Relaxed point defects in HfGe2O6 (C2/c)

Each is one defect in a periodic cell, named by the atoms that it adds and removes. Nearby atoms may have rearranged, and its site needn't be the most stable one. Unless it was free, the lattice is the bulk crystal's, which may come from another functional.

O in place of one Ge atom (Ge15Hf8O49, charge -1, atomic moments summing to 0.9 μB), loosely relaxed in r2SCAN:
72
Lattice="-10.1874 0 0.0137 -1.8772 9.2965 5.3284 1.8772 9.2965 -5.3284" pbc="T T T"
O -4.674 9.338 -5.014
O -7.521 8.39 -4.674
Ge -1.702 8.6 -3.955
O 0.242 11.643 -3.976
Ge -5.882 8.648 -3.9
Hf -8.713 10.092 -3.933
O -6.818 10.492 -3.542
O -0.025 8.722 -3.315
O -2.763 9.484 -2.87
O -0.406 13.876 -2.456
O -0.498 4.786 -2.445
O -5.73 8.698 -2.129
O -3.324 5.295 -2.04
O -3.177 14.593 -1.958
O -8.489 9.812 -1.834
Ge -6.698 10.072 -1.513
Ge -7.624 14.697 -1.461
Hf -4.592 3.66 -1.372
Ge -1.681 5.59 -1.41
O -2.985 11.83 -1.372
Hf -4.602 12.968 -1.383
Ge -1.518 14.698 -1.359
O -6.042 2.368 -1.282
O -8.48 6.879 -1.283
O -1.296 7.282 -1.273
Ge -2.596 10.139 -1.255
Ge -7.744 5.316 -1.223
Hf 0.388 8.339 -1.232
O -6.047 11.686 -1.216
O -5.997 14.54 -0.783
O -6.073 5.146 -0.663
O -0.945 9.922 -0.605
O -8.691 13.825 -0.35
O -3.731 9.361 -0.173
O -8.9 4.31 -0.064
O -1.456 4.926 0.191
O -6.666 9.56 0.234
O -1.342 13.989 0.238
O -4.096 4.044 0.633
O -4.16 13.458 0.676
O -9.333 8.691 0.777
O -3.979 6.834 1.167
O -9.155 11.524 1.202
O -4.106 16.249 1.195
Ge -2.411 3.912 1.252
O -8.762 4.079 1.29
Hf -5.556 5.604 1.345
O -7.01 6.907 1.336
Ge -3.547 8.506 1.346
Ge -7.602 8.562 1.298
Ge -8.628 13.175 1.303
Ge -2.517 13.25 1.332
Hf -5.643 15.015 1.261
O -7.117 16.236 1.303
Hf -0.495 10.316 1.397
O -1.974 11.601 1.568
O -6.98 13.405 1.944
O -6.706 4.074 2.008
O -9.502 5.106 2.001
O -1.886 8.763 1.974
O -4.644 9.276 2.491
O -9.737 13.902 2.502
O -7.502 9.083 2.972
O -10.204 9.888 3.414
O -10.118 6.999 3.654
O -4.89 11.792 3.804
Hf -1.397 8.269 3.967
Ge -8.519 10.023 4.047
Ge -4.407 10.119 4.008
O -2.927 7.075 4.055
O -2.752 9.865 4.637
O -5.548 9.451 5.171

O in place of one Ge atom (Ge15Hf8O49, charge -3, atomic moments summing to 0.9 μB), loosely relaxed in r2SCAN:
72
Lattice="-10.1874 0 0.0137 -1.8772 9.2965 5.3284 1.8772 9.2965 -5.3284" pbc="T T T"
O -4.645 9.434 -4.964
O -7.473 8.51 -4.661
Ge -1.643 8.653 -3.939
Hf -8.596 10.288 -3.91
Ge -5.835 8.689 -3.849
O -6.666 10.436 -3.388
O 0.044 8.83 -3.321
O -2.703 9.559 -2.856
O -0.558 4.849 -2.504
O -0.501 14.006 -2.428
O -3.339 5.374 -2.057
O -5.703 8.58 -2.063
O -3.274 14.709 -1.886
O -8.432 9.826 -1.807
Ge -7.776 14.479 -1.605
O -2.958 2.598 -1.475
Ge -1.693 5.663 -1.439
O -1.29 7.358 -1.364
Ge -6.621 9.997 -1.44
Hf -4.686 12.99 -1.43
O -5.965 2.377 -1.306
Hf -4.557 3.743 -1.344
Ge -7.812 5.233 -1.265
O -2.981 11.897 -1.304
Ge -1.609 14.825 -1.336
O -8.563 6.811 -1.164
Hf 0.417 8.37 -1.242
Ge -2.567 10.217 -1.234
O -5.94 11.564 -1.058
O -6.106 14.48 -0.787
O -9.018 3.882 -0.741
O -6.139 5.114 -0.654
O -0.907 9.971 -0.591
O -3.658 9.356 -0.162
O -8.788 13.898 -0.246
O -1.409 5.089 0.192
O -1.405 14.078 0.238
O -8.777 3.084 0.296
O -6.652 9.437 0.301
O -4.004 4.17 0.623
O -4.199 13.481 0.671
O -9.346 8.713 0.794
Hf -5.659 15.039 1.175
O -7.093 16.292 1.248
O -4.12 16.322 1.166
O -1.713 2.388 1.337
Ge -2.298 4.037 1.288
O -4.097 6.921 1.261
O -9.139 11.543 1.331
Ge -8.606 13.212 1.325
Ge -2.557 13.275 1.294
Hf -5.625 5.541 1.387
O -7.137 6.804 1.417
Ge -7.639 8.473 1.352
Ge -3.554 8.558 1.399
Hf -10.674 10.335 1.442
O -1.953 11.645 1.561
O -6.643 3.992 1.993
O -1.869 8.782 2.007
O -6.95 13.44 1.966
O -9.825 4.218 2.342
O -9.687 14.145 2.358
O -4.559 9.476 2.516
O -7.498 9.03 3.018
O -10.158 9.879 3.433
O -10.169 6.903 3.664
Hf -11.515 8.236 4.007
O -2.978 7.193 4.123
Ge -8.474 10.047 4.064
Ge -4.315 10.234 4.08
O -2.664 9.97 4.691
O -5.483 9.49 5.173

Ge in place of one O atom (Ge17Hf8O47, charge +2), loosely relaxed in r2SCAN:
72
Lattice="-10.1874 0 0.0137 -1.8772 9.2965 5.3284 1.8772 9.2965 -5.3284" pbc="T T T"
O -4.654 9.399 -4.944
O -7.36 8.605 -4.661
Ge -5.701 8.374 -3.981
Hf -8.606 10.098 -3.972
Ge -1.667 8.582 -3.936
O 0.142 11.649 -3.647
O 0.005 8.802 -3.307
O -2.76 9.385 -2.83
O -0.598 13.783 -2.634
O -0.37 4.89 -2.546
O -7.974 13.571 -2.515
O -5.646 8.828 -2.297
O -3.195 5.197 -2.007
O -3.288 14.575 -2.017
O -8.251 9.848 -1.927
Ge 0.545 12.4 -1.875
O -2.939 11.865 -1.521
Ge -1.615 14.761 -1.481
Hf -4.734 3.762 -1.353
Ge -1.538 5.535 -1.398
O -8.33 7.048 -1.413
Hf -4.594 12.928 -1.35
O -5.96 2.285 -1.284
Ge -7.8 5.394 -1.306
Hf 0.425 8.36 -1.278
Ge -2.572 10.174 -1.282
O -1.16 7.219 -1.192
Ge -6.561 9.903 -1.25
O -5.945 11.531 -1.235
Ge -7.777 14.575 -0.925
O -2.966 2.668 -0.803
O -6.107 5.196 -0.701
O -6.012 14.413 -0.664
O -0.906 9.982 -0.646
O -8.857 4.563 -0.151
O -3.756 9.509 -0.175
O -1.25 13.964 0.052
O -1.396 4.797 0.194
O -6.52 9.276 0.38
O -4.032 13.435 0.635
O -4.281 4.225 0.666
O -9.312 8.774 0.732
Ge -2.595 3.736 0.897
O -9.137 11.657 1.099
O -9.086 2.15 1.245
Ge -8.564 13.327 1.196
O -7.107 15.997 1.239
O -4.05 16.223 1.23
Hf -5.659 5.727 1.335
O -4.354 7.181 1.343
Ge -2.356 13.295 1.275
Hf -5.456 14.882 1.306
Ge -8.682 3.838 1.441
O -7.342 6.713 1.359
Ge -7.685 8.416 1.38
Ge -3.665 8.794 1.422
Hf -10.611 10.381 1.389
O -1.908 11.641 1.543
O -7.025 4.1 2.026
O -1.949 8.847 1.993
O -6.914 13.365 1.967
O -9.682 13.998 2.4
O -4.595 9.889 2.472
O -7.474 8.927 3.041
O -10.135 9.821 3.367
O -10.238 6.853 3.902
Hf -1.402 8.287 3.92
O -2.972 7.112 3.987
Ge -8.468 9.954 4.055
Ge -4.42 10.249 4.168
O -2.757 9.88 4.709
O -5.551 9.337 5.143

Ge in place of one O atom (Ge17Hf8O47, charge +4), loosely relaxed in r2SCAN:
72
Lattice="-10.1874 0 0.0137 -1.8772 9.2965 5.3284 1.8772 9.2965 -5.3284" pbc="T T T"
O -4.638 9.248 -5.21
O -7.436 9.015 -4.768
Ge -5.894 8.191 -4.38
Ge -1.773 8.501 -4.173
Hf 1.18 10.122 -4.042
O 0.074 11.664 -3.914
Ge -4.344 10.708 -3.836
O -5.362 6.704 -3.688
O -0.113 8.71 -3.484
O -2.725 9.648 -3.134
O -5.557 9.377 -2.899
O -0.649 4.214 -2.17
O -8.261 9.81 -2.145
O -0.596 13.684 -2.146
O -3.277 14.544 -1.868
O -3.294 5.209 -1.836
O -8.166 7.015 -1.689
Hf 0.48 8.197 -1.468
Ge -6.584 9.922 -1.503
O -3.187 11.769 -1.548
O -0.997 6.982 -1.397
Ge -2.529 10.167 -1.383
O -3.146 2.493 -1.258
Ge -7.745 5.357 -1.329
Hf -4.686 3.678 -1.214
Ge -1.603 5.351 -1.223
O -6.08 11.558 -1.22
Hf -4.728 12.99 -1.207
Ge -1.625 14.725 -1.167
O -6.094 2.278 -1.113
Ge -7.819 14.838 -0.959
O -0.865 9.858 -0.864
O -8.205 16.574 -0.782
O -6.134 5.142 -0.544
O -3.631 9.14 -0.488
O -6.135 14.474 -0.514
O -8.941 4.845 -0.092
O -6.434 8.91 -0.068
O -8.922 13.841 -0.058
O -1.575 5.073 0.505
O -9.289 8.611 0.537
O -1.604 14.343 0.539
O -4.205 4.079 0.845
O -4.228 13.335 0.786
Ge -7.627 8.462 1.134
Ge -3.602 8.646 1.198
Hf -0.46 10.238 1.174
O -8.992 11.302 1.236
O -1.886 11.552 1.202
O -4.299 7.05 1.296
O -4.254 16.201 1.269
Hf -5.5 5.574 1.446
Ge -2.547 13.157 1.44
Ge -2.505 3.966 1.489
O -7.376 6.702 1.469
Ge -8.656 12.999 1.463
Hf -5.629 14.835 1.508
Ge -8.508 5.227 1.553
O -1.923 8.753 1.862
O -7.015 13.293 2.112
O -7.131 4.281 2.163
O -4.569 9.764 2.154
O -9.87 5.273 2.622
O -7.351 9.174 2.704
O -9.825 13.571 2.651
O -10.153 9.737 3.195
Ge -8.487 9.984 3.761
Hf -1.542 8.432 3.879
Ge -4.541 10.146 3.856
O -2.867 7.055 4.039
O -2.894 9.878 4.553
O -5.584 9.114 4.856

Ge in place of one O atom (Ge17Hf8O47, charge -2), loosely relaxed in r2SCAN:
72
Lattice="-10.1874 0 0.0137 -1.8772 9.2965 5.3284 1.8772 9.2965 -5.3284" pbc="T T T"
O -4.824 9.42 -4.971
O -7.495 8.676 -4.534
Ge -1.84 8.613 -3.913
Hf 1.306 10.213 -3.9
Ge -5.834 8.597 -3.782
O -0.199 11.522 -3.829
O -7.409 11.56 -3.821
O -5.247 6.93 -3.735
O -0.166 8.697 -3.314
O -2.875 9.463 -2.768
O -0.368 4.869 -2.565
O -5.923 9.314 -2.213
O -3.182 14.68 -2.157
O -3.225 5.196 -2.054
O -8.493 9.602 -1.998
Ge -7.716 5.215 -1.488
Ge -7.776 14.425 -1.485
Ge -1.548 14.853 -1.494
Hf -4.576 3.632 -1.37
Ge -1.582 5.455 -1.427
O -8.488 6.777 -1.406
O -2.766 12.01 -1.439
Hf -4.462 13.131 -1.378
Hf 0.388 8.226 -1.285
O -8.488 16.057 -1.262
Ge -2.566 10.286 -1.24
Ge -6.944 10.517 -1.183
O -5.537 11.637 -1.192
O -1.278 7.139 -1.148
O -5.971 2.329 -1.046
Ge -8.867 12.285 -1.014
O -6.033 5.204 -0.812
O -6.04 14.518 -0.723
O -0.948 9.846 -0.588
O -8.563 4.027 -0.489
O -1.324 4.529 0.047
O -3.681 9.633 -0.046
O -1.297 14.125 0.081
O -6.668 9.658 0.39
O -4.111 4.153 0.605
O -4.039 13.527 0.645
O -9.329 8.657 0.732
O -4.032 6.959 0.996
Ge -2.462 3.901 1.233
Hf -5.555 5.701 1.158
Ge -2.365 13.319 1.229
O -4.235 16.264 1.206
Ge -8.543 3.844 1.258
O -6.993 6.973 1.272
Ge -8.53 12.759 1.288
Hf -5.682 14.939 1.277
Ge -7.636 8.6 1.374
Ge -3.562 8.596 1.354
Hf -10.69 10.2 1.459
O -1.782 11.684 1.462
O -6.864 4.086 1.887
O -8.988 11.133 1.971
O -6.9 13.275 1.986
O -9.38 5.176 2.052
O -1.91 8.753 2.062
O -9.589 13.903 2.205
O -4.706 9.237 2.529
O -2.273 4.911 2.665
O -7.633 8.919 3.105
O -10.321 9.753 3.523
O -4.893 11.738 3.831
Ge -8.609 10.07 4.026
O -3.126 7.247 4.063
Hf -11.612 8.24 4.141
Ge -4.498 10.053 4.067
O -2.855 9.854 4.726
O -5.688 9.417 5.188

Ge in place of one O atom (Ge17Hf8O47, charge -4), loosely relaxed in r2SCAN:
72
Lattice="-10.1874 0 0.0137 -1.8772 9.2965 5.3284 1.8772 9.2965 -5.3284" pbc="T T T"
O -4.813 9.613 -5.083
O -7.449 8.762 -4.603
O -5.127 6.99 -3.958
Ge -1.682 8.508 -3.978
Ge -5.747 8.643 -3.982
Hf -8.792 10.343 -3.901
O -0.007 8.718 -3.404
O -2.825 9.242 -2.841
O -0.534 4.303 -2.366
O -0.511 13.825 -2.435
O -5.695 9.215 -2.34
O -3.246 5.255 -2.06
O -3.194 14.577 -2.032
O -8.128 7.155 -1.623
O -2.887 11.794 -1.558
Hf -4.679 3.697 -1.452
O -1.057 6.997 -1.519
Ge -1.582 5.359 -1.426
Ge -7.673 5.487 -1.392
Ge -1.541 14.809 -1.39
O -5.958 2.294 -1.271
Hf -9.718 8.265 -1.311
Ge -2.648 10.073 -1.296
Ge -8.883 10.903 -1.308
Hf -4.52 12.94 -1.346
Ge -7.697 14.82 -1.316
Ge -6.718 10.041 -1.072
O -5.647 11.499 -0.942
O -6.015 5.242 -0.727
O -6.01 14.479 -0.741
O -1.117 9.549 -0.599
O -8.771 4.78 -0.198
O -3.822 9.477 -0.134
O -8.779 14.243 -0.088
O -1.488 4.857 0.255
O -6.416 8.957 0.34
O -1.456 14.28 0.28
O -4.203 4.108 0.623
O -9.406 8.275 0.724
O -4.071 13.377 0.654
O -9.175 2.3 1.086
O -4.086 16.163 1.074
O -2.073 2.22 1.187
O -4.09 6.957 1.184
Hf -10.327 10.224 1.187
O -1.648 11.587 1.191
Ge -8.789 12.931 1.204
Ge -8.61 3.93 1.326
Ge -2.559 3.884 1.263
Hf -5.586 5.677 1.294
Ge -2.389 13.153 1.264
Hf -5.63 14.919 1.259
O -7.179 6.713 1.421
Ge -3.571 8.626 1.381
Ge -7.7 8.467 1.493
O -8.349 10.227 1.843
O -6.999 13.42 1.92
O -6.935 4.006 1.971
O -1.893 8.838 1.958
O -9.698 4.717 2.457
O -4.666 9.389 2.531
O -9.727 13.923 2.457
O -7.548 8.468 3.312
O -10.27 9.957 3.351
O -10.103 7.178 3.797
Ge -8.471 9.946 3.782
O -4.924 11.86 3.817
O -2.909 7.167 3.968
Hf -11.579 8.467 3.972
Ge -4.477 10.193 4.085
O -2.816 9.927 4.646
O -5.611 9.431 5.187

Ge in place of one O atom (Ge17Hf8O47, charge +1, atomic moments summing to 0.8 μB), loosely relaxed in r2SCAN:
72
Lattice="-10.1874 0 0.0137 -1.8772 9.2965 5.3284 1.8772 9.2965 -5.3284" pbc="T T T"
O -4.657 9.35 -4.979
O -7.386 8.574 -4.662
O -7.121 11.342 -4.098
Ge -5.723 8.373 -3.993
Hf -8.617 10.092 -3.976
Ge -1.689 8.568 -3.934
O 0.216 11.671 -3.661
O -0.007 8.78 -3.319
O -2.743 9.468 -2.863
O -7.933 13.594 -2.673
O -0.564 13.779 -2.627
O -0.403 4.896 -2.548
O -5.638 8.859 -2.317
O -3.226 5.219 -1.989
O -3.273 14.582 -2.001
O -8.258 9.825 -1.93
Ge -9.447 12.509 -1.866
O -2.969 11.891 -1.479
Ge -1.592 14.725 -1.468
Ge -1.571 5.555 -1.408
O -8.356 7.015 -1.416
Hf -4.748 3.779 -1.321
Ge -7.806 5.361 -1.311
Hf 0.419 8.35 -1.284
Ge -6.57 9.902 -1.256
Ge -2.566 10.205 -1.285
Hf -4.634 12.958 -1.343
O -5.991 2.318 -1.172
O -1.19 7.24 -1.209
O -5.971 11.539 -1.224
Ge -7.832 14.722 -1.033
O -2.982 2.663 -0.784
O -6.107 5.231 -0.677
O -0.903 9.985 -0.657
O -6.032 14.441 -0.686
O -8.849 4.509 -0.171
O -3.751 9.495 -0.197
O -1.27 13.954 0.079
O -1.403 4.817 0.181
O -6.539 9.228 0.354
O -4.063 13.431 0.649
O -4.253 4.253 0.693
O -9.352 8.713 0.738
Ge -2.57 3.742 0.917
Ge -8.587 13.214 1.208
O -9.052 11.471 1.269
Ge -2.387 13.285 1.281
Hf -5.528 14.855 1.303
O -7.154 15.991 1.275
O -4.12 16.224 1.262
Ge -8.631 3.754 1.387
Hf -5.659 5.732 1.352
O -7.336 6.727 1.433
O -4.362 7.197 1.354
Ge -7.716 8.423 1.392
Ge -3.676 8.808 1.413
Hf -10.627 10.357 1.394
O -1.919 11.633 1.529
O -6.984 4.068 2.001
O -1.968 8.841 1.988
O -6.888 13.321 2.015
O -4.595 9.91 2.467
O -9.701 13.835 2.486
O -7.481 9.05 3.004
O -10.19 9.899 3.403
O -10.03 7.107 3.732
Hf -1.376 8.308 3.902
O -2.878 7.052 3.993
Ge -8.516 9.998 4.053
Ge -4.432 10.253 4.171
O -2.769 9.897 4.707
O -5.54 9.287 5.121

Ge in place of one O atom (Ge17Hf8O47, charge -1, atomic moments summing to 0.5 μB), loosely relaxed in r2SCAN:
72
Lattice="-10.1874 0 0.0137 -1.8772 9.2965 5.3284 1.8772 9.2965 -5.3284" pbc="T T T"
O -4.795 9.517 -4.959
O -7.464 8.704 -4.507
O -5.192 6.853 -3.917
Ge -5.768 8.499 -3.921
Ge -1.728 8.518 -3.902
Hf 1.342 10.297 -3.896
O -7.398 11.609 -3.927
O -0.188 11.548 -3.787
O -0.065 8.742 -3.255
O -2.819 9.256 -2.738
O -0.395 4.845 -2.594
O -5.664 8.987 -2.233
O -3.206 5.219 -2.052
O -3.262 14.584 -2.094
O -8.325 9.753 -1.916
Ge -7.673 5.318 -1.484
O -3.009 11.818 -1.505
Ge -7.804 14.556 -1.485
Ge -1.621 14.855 -1.472
Hf -4.586 3.67 -1.38
Ge -1.56 5.443 -1.421
O -8.363 6.925 -1.407
Hf -4.597 13.015 -1.428
Hf 0.427 8.269 -1.255
Ge -6.671 10.058 -1.265
O -5.978 11.653 -1.348
O -8.385 16.245 -1.302
Ge -2.586 10.147 -1.246
O -6.027 2.414 -1.063
O -1.154 7.111 -1.123
Ge -9.071 12.579 -1.008
O -6.003 5.257 -0.791
O -6.051 14.475 -0.757
O -0.94 9.867 -0.584
O -8.608 4.188 -0.506
O -3.719 9.51 -0.057
O -1.333 4.52 0.058
O -1.374 14.038 0.055
O -6.644 9.632 0.437
O -4.138 4.143 0.618
O -4.111 13.394 0.599
O -9.31 8.69 0.76
O -4.032 6.914 1.124
Ge -8.592 3.923 1.226
Ge -2.487 3.917 1.237
Hf -5.568 5.669 1.203
Ge -2.438 13.27 1.223
Hf -5.607 14.877 1.234
O -4.09 16.162 1.181
O -6.991 6.967 1.331
Ge -8.547 12.861 1.27
Ge -7.647 8.577 1.434
Ge -3.565 8.565 1.41
Hf -10.695 10.237 1.482
O -1.866 11.637 1.463
O -6.905 4.069 1.867
O -9.028 11.222 1.923
O -9.402 5.249 2.048
O -6.882 13.287 1.965
O -1.91 8.759 2.08
O -9.559 14.029 2.21
O -4.696 9.264 2.559
O -2.342 4.928 2.673
O -7.605 9.017 3.125
O -10.334 9.826 3.539
O -4.925 11.746 3.871
Ge -8.628 10.144 4.03
O -3.119 7.229 4.119
Hf -11.635 8.291 4.144
Ge -4.501 10.073 4.101
O -2.849 9.894 4.764
O -5.637 9.383 5.242

Ge in place of one O atom (Ge17Hf8O47, charge -3, atomic moments summing to 0.6 μB), loosely relaxed in r2SCAN:
72
Lattice="-10.1874 0 0.0137 -1.8772 9.2965 5.3284 1.8772 9.2965 -5.3284" pbc="T T T"
O -4.793 9.571 -5.069
O -7.453 8.74 -4.64
Ge -1.687 8.527 -4.005
Ge -5.757 8.593 -4.003
Hf 1.385 10.31 -4.032
O -0.002 8.708 -3.409
O -2.768 9.32 -2.858
O -0.53 4.384 -2.375
O -0.528 13.796 -2.42
O -5.688 9.112 -2.344
O -3.271 5.267 -2.039
O -3.219 14.594 -2.028
O -8.165 7.184 -1.553
O -2.877 11.844 -1.528
Hf -4.696 3.696 -1.426
Ge -1.614 5.354 -1.399
Ge -7.678 5.517 -1.361
O -1.091 7.01 -1.407
Ge -1.559 14.797 -1.392
Hf 0.404 8.245 -1.341
Ge -2.589 10.131 -1.307
Ge -8.824 10.954 -1.297
Hf -4.534 12.955 -1.347
Ge -7.707 14.776 -1.301
O -5.973 2.293 -1.239
Ge -6.649 9.974 -1.073
O -5.652 11.48 -1.007
O -6.023 5.253 -0.715
O -6.017 14.462 -0.732
O -1.003 9.709 -0.639
O -8.775 4.717 -0.221
O -3.744 9.42 -0.2
O -8.802 14.11 -0.141
O -1.491 4.828 0.267
O -1.485 14.283 0.28
O -6.378 8.931 0.354
O -4.222 4.116 0.638
O -9.39 8.379 0.686
O -4.103 13.366 0.67
O -4.109 16.178 1.122
O -2.068 2.213 1.199
O -9.192 2.279 1.157
O -4.093 6.965 1.202
Ge -8.607 3.922 1.329
Ge -2.58 3.875 1.273
Hf -5.6 5.698 1.304
Hf -10.301 10.295 1.256
O -1.682 11.592 1.257
Ge -8.83 12.956 1.288
Ge -2.416 13.165 1.273
Hf -5.636 14.9 1.273
O -7.047 16.23 1.32
O -7.223 6.707 1.413
Ge -3.542 8.626 1.351
Ge -7.69 8.475 1.495
O -1.858 8.829 1.927
O -8.307 10.25 1.855
O -7.025 13.406 1.944
O -6.938 4.012 1.97
O -9.724 14.101 2.413
O -9.711 4.657 2.477
O -4.637 9.452 2.457
O -7.548 8.451 3.315
O -10.244 9.935 3.36
O -10.109 7.132 3.799
Ge -8.446 9.935 3.81
O -4.925 11.873 3.83
O -2.914 7.157 3.943
Hf -1.384 8.423 3.922
Ge -4.476 10.2 4.032
O -2.812 9.919 4.594
O -5.587 9.397 5.132

Ge in place of one Hf atom (Ge17Hf7O48, charge -2), loosely relaxed in r2SCAN:
72
Lattice="-10.1874 0 0.0137 -1.8772 9.2965 5.3284 1.8772 9.2965 -5.3284" pbc="T T T"
O -4.599 9.179 -5.161
O -7.385 8.609 -4.698
Ge -5.774 8.466 -4.042
Ge -1.674 8.538 -4.042
O -5.277 6.794 -3.817
Ge 1.243 10.461 -3.825
O -7.162 11.375 -3.673
O -0.135 8.412 -3.222
O -0.326 11.587 -3.238
O -2.74 9.522 -3.035
O -0.479 4.744 -2.456
O -5.598 9.237 -2.479
O -3.272 14.612 -1.976
O -3.252 5.204 -1.935
O -8.442 9.834 -1.894
Ge -6.736 10.132 -1.476
O -8.326 6.904 -1.37
Ge -2.537 10.158 -1.418
O -3.063 11.824 -1.437
Ge -1.621 14.92 -1.351
Hf -4.638 3.634 -1.278
Ge -7.755 5.266 -1.304
Hf 0.413 8.227 -1.326
Hf -4.621 13.004 -1.302
Ge -7.712 14.75 -1.341
Ge -1.598 5.36 -1.236
O -6.165 2.401 -1.135
O -6.087 11.735 -1.147
O -1.12 6.995 -0.901
O -6.075 5.186 -0.674
O -0.923 9.857 -0.708
O -6.049 14.535 -0.659
O -3.639 9.275 -0.364
O -8.74 13.789 -0.274
O -8.742 4.261 -0.248
O -6.539 9.319 0.095
O -1.464 4.312 0.165
O -1.427 14.112 0.192
O -4.199 4.07 0.724
O -9.287 8.686 0.718
O -4.152 13.395 0.713
O -4.09 6.887 1.095
Ge -3.507 8.533 1.216
O -9.077 11.419 1.195
O -4.222 16.222 1.179
Hf -5.588 5.649 1.318
Ge -7.588 8.559 1.26
Hf -0.475 10.237 1.3
Ge -8.6 13.086 1.323
Ge -2.465 13.245 1.315
Ge -8.606 3.739 1.429
O -7.087 6.889 1.447
O -1.889 11.604 1.403
Hf -5.615 14.903 1.373
Ge -2.56 3.858 1.481
O -1.847 8.689 1.864
O -6.936 4.082 2.019
O -6.966 13.311 2.017
O -4.665 9.364 2.249
O -9.669 4.788 2.368
O -9.731 13.88 2.411
O -2.366 5.043 2.768
O -7.403 9.308 2.836
O -10.175 9.866 3.32
Ge -4.392 10.055 3.848
O -5.071 11.675 3.822
O -10.173 7.071 3.853
Hf -1.47 8.437 4.024
Ge -8.52 10.03 3.976
O -3.098 7.3 4.154
O -2.687 10.053 4.171
O -5.424 9.213 5.007

Ge in place of one Hf atom (Ge17Hf7O48, charge -1, atomic moments summing to 0.9 μB), loosely relaxed in r2SCAN:
72
Lattice="-10.1874 0 0.0137 -1.8772 9.2965 5.3284 1.8772 9.2965 -5.3284" pbc="T T T"
O -4.653 9.31 -5.067
O -7.413 8.637 -4.618
O -7.261 11.408 -4.063
Ge -5.774 8.5 -3.975
Ge -1.663 8.539 -3.996
Ge 1.371 10.352 -3.973
O -5.233 6.838 -3.835
O -0.167 11.432 -3.815
O -0.032 8.638 -3.324
O -2.761 9.407 -2.929
O -0.48 4.708 -2.499
O -0.48 13.969 -2.495
O -5.623 9.232 -2.393
O -3.249 5.229 -1.984
O -3.26 14.523 -2
O -8.419 9.92 -1.928
O -8.258 7.057 -1.395
Hf 0.437 8.335 -1.359
Ge -6.744 10.108 -1.359
O -3.136 11.741 -1.418
Ge -7.7 14.702 -1.36
Ge -1.589 14.752 -1.385
Hf -4.63 3.663 -1.331
Ge -7.7 5.409 -1.343
Ge -1.583 5.439 -1.344
Ge -2.606 10.08 -1.325
Hf -4.652 12.976 -1.342
O -6.133 2.41 -1.202
O -6.172 11.757 -1.229
O -1.121 16.421 -1.228
O -1.101 7.098 -1.14
O -6.028 5.225 -0.704
O -0.951 9.886 -0.668
O -6.033 14.545 -0.699
O -8.738 4.438 -0.312
O -8.73 13.734 -0.312
O -3.682 9.208 -0.249
O -1.409 4.589 0.172
O -6.568 9.411 0.248
O -1.424 13.969 0.17
O -4.174 4.069 0.68
O -9.31 8.705 0.71
O -4.186 13.373 0.674
O -4.088 6.872 1.24
O -4.115 16.186 1.207
Ge -8.638 3.782 1.314
Ge -2.498 3.809 1.312
Hf -5.587 5.616 1.314
Ge -7.636 8.519 1.315
O -9.153 11.475 1.289
Ge -8.607 13.129 1.326
Ge -2.514 13.183 1.295
Hf -5.588 14.928 1.329
O -7.094 6.859 1.412
Ge -3.537 8.524 1.356
Hf -0.498 10.25 1.352
O -1.989 11.529 1.468
O -6.968 4.045 1.96
O -1.875 8.716 1.992
O -6.949 13.329 1.973
O -9.682 4.76 2.344
O -4.604 9.426 2.417
O -9.677 14.069 2.356
O -7.484 9.187 2.925
O -10.22 9.86 3.381
O -10.156 7.043 3.908
O -4.98 11.755 3.902
Ge -8.554 10.05 4.014
Ge -4.422 10.105 4.029
Hf -1.447 8.343 4.062
O -2.76 9.942 4.634
O -5.547 9.24 5.064

One interstitial F atom (FGe16Hf8O48, charge -1), loosely relaxed in r2SCAN:
73
Lattice="-10.1874 0 0.0137 -1.8772 9.2965 5.3284 1.8772 9.2965 -5.3284" pbc="T T T"
O -4.643 9.43 -4.959
O -7.375 8.775 -4.575
O -5.202 6.845 -3.892
Ge -5.732 8.511 -3.931
Ge -1.658 8.504 -3.92
Hf -8.794 10.294 -3.938
O -0.098 11.558 -3.761
O 0.015 8.716 -3.307
O -2.748 9.289 -2.798
O -0.484 4.587 -2.445
O -0.455 14.09 -2.444
O -5.607 9.125 -2.295
O -3.234 5.211 -1.971
O -3.218 14.517 -2.021
O -8.333 9.876 -1.928
Ge -7.655 5.406 -1.378
O -8.206 7.062 -1.421
O -3.125 11.67 -1.385
Ge -1.56 14.952 -1.358
Hf -4.605 3.629 -1.319
Ge -1.57 5.413 -1.341
Hf -9.712 8.314 -1.275
Ge -6.671 10.09 -1.281
O -6.111 11.738 -1.251
Hf -4.582 12.97 -1.344
Ge -7.622 14.784 -1.34
O -6.12 2.399 -1.21
O -1.034 7.069 -1.206
Ge -2.6 10.009 -1.199
O -6.002 5.198 -0.718
O -5.952 14.554 -0.697
O -0.898 9.863 -0.633
O -8.56 13.649 -0.362
O -8.715 4.491 -0.317
F 0.071 15.769 -0.253
O -3.61 9.161 -0.073
O -1.405 4.654 0.225
O -1.555 14.049 0.154
O -6.581 9.476 0.351
O -4.168 4.027 0.702
O -9.275 8.682 0.743
O -4.215 13.317 0.705
O -4.05 6.787 1.073
O -9.169 2.24 1.28
Ge -8.602 3.885 1.324
Hf -5.563 5.593 1.306
O -9.127 11.468 1.298
Ge -8.567 13.12 1.303
Ge -2.529 13.167 1.294
Hf -5.562 14.898 1.331
O -4.033 16.132 1.252
Ge -2.508 3.916 1.38
O -7.054 6.86 1.427
Ge -7.614 8.51 1.391
Hf -10.665 10.24 1.416
O -1.944 11.53 1.44
Ge -3.493 8.38 1.538
O -6.932 4.029 1.957
O -1.789 8.683 2.038
O -6.92 13.33 1.99
O -9.648 14.065 2.323
O -9.627 4.861 2.351
O -4.606 9.462 2.39
O -7.484 9.149 3.013
O -10.242 9.86 3.451
O -3.332 7.4 3.558
O -9.908 7.181 3.847
O -4.962 11.706 3.941
Ge -4.461 10.031 4.035
Hf -1.444 8.202 4.085
Ge -8.573 10.043 4.066
O -2.805 9.844 4.709
O -5.563 9.241 5.155
